Relaxed structures: Fm-3m PbSe(110) on Pnma ScAlO3(001)

3 cells of PbSe(110) on 2 of ScAlO3(001), with [1-1-2] along [010]; the film is strained by −1.8% and −4.6% in the plane and +2.8% along its normal. The learned potential PET-MAD placed the film on the substrate, for up to three pairs of terminations. DFT then relaxed up to 6 Å on each side of the interface, with the rest of the substrate held and the rest of the film rigid, and the same atoms of each slab alone.

The interface (32 Al, 96 O, 33 Pb, 32 Sc and 33 Se atoms), relaxed in r2SCAN+rVV10:
226
Lattice="0 7.1831 0 -10.4471 0 0 0 0 57.6" pbc="T T F"
O -9.596 3.776 7.199
O -4.373 3.776 7.199
O -9.599 7 7.199
O -4.376 7 7.199
O -8.007 1.795 7.501
O -2.783 1.795 7.501
Sc -10.104 1.795 7.93
Sc -4.88 1.795 7.93
Sc -5.337 5.388 7.877
Sc -0.114 5.388 7.877
Al -7.958 0.04 8.051
Al -2.734 0.04 8.051
Al -7.958 3.551 8.051
Al -2.734 3.551 8.051
O -7.473 5.387 8.069
O -2.249 5.387 8.069
O -6.29 0.437 8.942
O -1.067 0.437 8.942
O -6.289 3.155 8.941
O -1.066 3.155 8.941
O -8.821 0.362 9.632
O -3.597 0.362 9.632
O -8.818 3.233 9.634
O -3.594 3.233 9.634
O -10.2 5.387 9.873
O -4.976 5.387 9.873
Sc -7.463 1.796 10.338
Sc -2.239 1.796 10.338
Al -5.241 0.008 10.461
Al -0.017 0.008 10.461
Al -5.241 3.584 10.461
Al -0.018 3.584 10.461
Sc -8.224 5.386 10.643
Sc -3.001 5.386 10.643
O -5.457 1.796 11.066
O -0.234 1.796 11.066
O -6.808 4.054 11.43
O -1.584 4.054 11.43
O -6.808 6.722 11.429
O -1.584 6.722 11.429
O -9.431 4.051 12.006
O -4.208 4.051 12.006
O -9.432 6.725 12.005
O -4.208 6.725 12.005
O -8.06 1.796 12.356
O -2.837 1.796 12.356
Sc -5.588 5.387 12.838
Sc -0.365 5.387 12.838
Al -7.835 0 12.941
Al -2.612 0 12.941
Al -7.835 3.592 12.941
Al -2.612 3.592 12.941
Sc -10.082 1.796 13.045
Sc -4.859 1.796 13.045
O -7.61 5.387 13.527
O -2.387 5.387 13.527
O -6.241 0.435 13.882
O -1.018 0.435 13.882
O -6.241 3.157 13.882
O -1.018 3.157 13.882
O -8.853 0.435 14.463
O -3.63 0.435 14.463
O -8.853 3.157 14.463
O -3.63 3.157 14.463
O -10.222 5.387 14.819
O -4.999 5.387 14.819
Sc -7.47 1.796 15.3
Sc -2.247 1.796 15.3
Al -5.223 0 15.404
Al 0 0 15.404
Al -5.223 3.592 15.404
Al 0 3.592 15.404
Sc -8.2 5.387 15.508
Sc -2.977 5.387 15.508
O -5.449 1.796 15.989
O -0.225 1.796 15.989
O -6.817 4.026 16.345
O -1.594 4.026 16.345
O -6.817 6.748 16.345
O -1.594 6.748 16.345
O -9.429 4.026 16.926
O -4.206 4.026 16.926
O -9.429 6.748 16.926
O -4.206 6.748 16.926
O -8.06 1.796 17.282
O -2.837 1.796 17.282
Sc -5.588 5.387 17.763
Sc -0.365 5.387 17.763
Al -7.835 0 17.867
Al -2.612 0 17.867
Al -7.835 3.592 17.867
Al -2.612 3.592 17.867
Sc -10.082 1.796 17.971
Sc -4.859 1.796 17.971
O -7.61 5.387 18.452
O -2.387 5.387 18.452
O -6.241 0.435 18.808
O -1.018 0.435 18.808
O -6.241 3.157 18.808
O -1.018 3.157 18.808
O -8.853 0.435 19.389
O -3.63 0.435 19.389
O -8.853 3.157 19.389
O -3.63 3.157 19.389
O -10.222 5.387 19.744
O -4.999 5.387 19.744
Sc -7.47 1.796 20.226
Sc -2.247 1.796 20.226
Al -5.223 0 20.33
Al 0 0 20.33
Al -5.223 3.592 20.33
Al 0 3.592 20.33
Sc -8.2 5.387 20.433
Sc -2.977 5.387 20.433
O -5.449 1.796 20.915
O -0.225 1.796 20.915
O -6.848 4.035 21.223
O -6.836 6.745 21.242
O -1.587 4.045 21.283
O -1.585 6.72 21.282
O -4.173 4.084 21.82
O -4.185 6.732 21.846
O -9.444 4.009 21.881
O -9.436 6.742 21.875
O -8.061 1.794 22.224
O -2.851 1.783 22.211
Sc -5.595 5.398 22.688
Sc -0.371 5.376 22.674
Al -7.827 0.024 22.815
Al -7.831 3.57 22.803
Al -2.648 3.605 22.797
Al -2.625 7.163 22.795
Sc -4.87 1.739 22.913
Sc -10.051 1.824 22.887
O -7.622 5.385 23.344
O -2.338 5.39 23.438
O -6.173 3.284 23.519
O -6.154 0.256 23.594
O -1.002 0.462 23.658
O -1.002 3.166 23.672
O -3.712 3.075 24.264
O -8.872 0.449 24.381
O -3.644 0.391 24.382
O -8.853 3.195 24.417
O -4.897 5.352 24.942
O -10.158 5.401 24.99
Sc -2.225 1.797 25.076
Al -5.351 3.54 25.072
Al -5.373 0.005 25.238
Al -0.075 0.076 25.185
Al -0.141 3.584 25.251
Sc -8.03 5.369 25.289
Sc -2.767 5.524 25.486
Sc -7.607 1.807 25.677
O -5.537 1.803 25.662
O -0.119 1.839 25.87
O -1.857 3.777 25.992
O -6.884 3.896 26.075
O -6.992 6.894 26.078
O -1.616 7.037 26.085
Se -3.992 6.627 27.973
Pb -1.758 1.951 28.175
Pb -5.659 4.225 28.269
Se -0.121 4.219 28.424
Pb -8.967 6.697 28.393
Se -7.481 1.888 28.461
Pb -2.152 5.486 30.112
Pb -5.472 0.655 30.241
Se -0.307 0.626 30.33
Se -3.719 3.003 30.336
Se -7.288 5.461 30.33
Pb -9.072 3.089 30.558
Se -3.787 6.641 32.642
Se -7.204 1.821 32.713
Pb -2.084 1.881 32.657
Pb -5.464 4.238 32.668
Se -0.394 4.319 32.699
Pb -9.01 6.661 32.747
Pb -5.525 0.667 34.844
Se -0.302 0.667 34.844
Pb -9.007 3.062 34.844
Se -3.784 3.062 34.844
Se -7.266 5.456 34.844
Pb -2.043 5.456 34.844
Se -7.266 1.864 37.078
Pb -2.043 1.864 37.078
Pb -5.525 4.259 37.078
Se -0.302 4.259 37.078
Pb -9.007 6.653 37.078
Se -3.784 6.653 37.078
Pb -5.525 0.667 39.312
Se -0.302 0.667 39.312
Pb -9.007 3.062 39.312
Se -3.784 3.062 39.312
Se -7.266 5.456 39.312
Pb -2.043 5.456 39.312
Se -7.266 1.864 41.547
Pb -2.043 1.864 41.547
Pb -5.525 4.259 41.547
Se -0.302 4.259 41.547
Pb -9.007 6.653 41.547
Se -3.784 6.653 41.547
Pb -5.525 0.667 43.781
Se -0.302 0.667 43.781
Pb -9.007 3.062 43.781
Se -3.784 3.062 43.781
Se -7.266 5.456 43.781
Pb -2.043 5.456 43.781
Se -7.266 1.867 45.909
Pb -2.044 1.865 45.914
Pb -5.527 4.259 45.914
Se -0.301 4.261 45.909
Pb -9.009 6.653 45.914
Se -3.784 6.655 45.909
Pb -5.528 0.673 48.383
Se -0.298 0.666 48.367
Pb -9.011 3.067 48.383
Se -3.781 3.061 48.367
Se -7.263 5.455 48.367
Pb -2.046 5.462 48.383
Pb -2.03 1.878 50.343
Pb -5.513 4.273 50.343
Pb -8.995 6.667 50.343
Se -7.273 1.865 50.37
Se -0.308 4.259 50.37
Se -3.791 6.654 50.37

The strained slab of Fm-3m PbSe(110) alone (33 Pb and 33 Se atoms), relaxed in r2SCAN+rVV10:
66
Lattice="0 7.1831 0 -10.4471 0 0 0 0 35.84" pbc="T T F"
Pb -2.046 1.896 6.929
Se -7.225 1.952 6.875
Pb -5.529 4.289 6.928
Se -0.26 4.346 6.875
Pb -9.012 6.685 6.929
Se -3.743 6.74 6.875
Pb -5.503 0.73 8.866
Se -0.281 0.73 8.898
Pb -8.985 3.123 8.866
Se -3.763 3.125 8.897
Se -7.246 5.519 8.897
Pb -2.021 5.518 8.866
Se -7.255 1.91 11.315
Pb -2.024 1.92 11.33
Pb -5.507 4.314 11.33
Se -0.29 4.305 11.315
Pb -8.989 6.709 11.33
Se -3.773 6.699 11.315
Pb -5.513 0.715 13.45
Se -0.289 0.715 13.45
Pb -8.995 3.109 13.45
Se -3.772 3.109 13.45
Se -7.254 5.504 13.45
Pb -2.03 5.504 13.45
Se -7.254 1.912 15.684
Pb -2.03 1.912 15.684
Pb -5.513 4.306 15.684
Se -0.289 4.306 15.684
Pb -8.995 6.701 15.684
Se -3.772 6.701 15.684
Pb -5.513 0.715 17.918
Se -0.289 0.715 17.918
Pb -8.995 3.109 17.918
Se -3.772 3.109 17.918
Se -7.254 5.504 17.918
Pb -2.03 5.504 17.918
Se -7.254 1.912 20.153
Pb -2.03 1.912 20.153
Pb -5.513 4.306 20.153
Se -0.289 4.306 20.153
Pb -8.995 6.701 20.153
Se -3.772 6.701 20.153
Pb -5.513 0.715 22.387
Se -0.289 0.715 22.387
Pb -8.995 3.109 22.387
Se -3.772 3.109 22.387
Se -7.254 5.504 22.387
Pb -2.03 5.504 22.387
Se -7.254 1.914 24.515
Pb -2.032 1.912 24.52
Pb -5.514 4.307 24.52
Se -0.289 4.309 24.515
Pb -8.997 6.701 24.52
Se -3.771 6.703 24.515
Pb -5.516 0.72 26.989
Se -0.286 0.714 26.973
Pb -8.998 3.115 26.989
Se -3.768 3.108 26.973
Se -7.251 5.503 26.973
Pb -2.034 5.509 26.989
Pb -2.018 1.926 28.949
Pb -5.5 4.32 28.949
Pb -8.983 6.715 28.949
Se -7.261 1.913 28.976
Se -0.296 4.307 28.976
Se -3.778 6.701 28.976
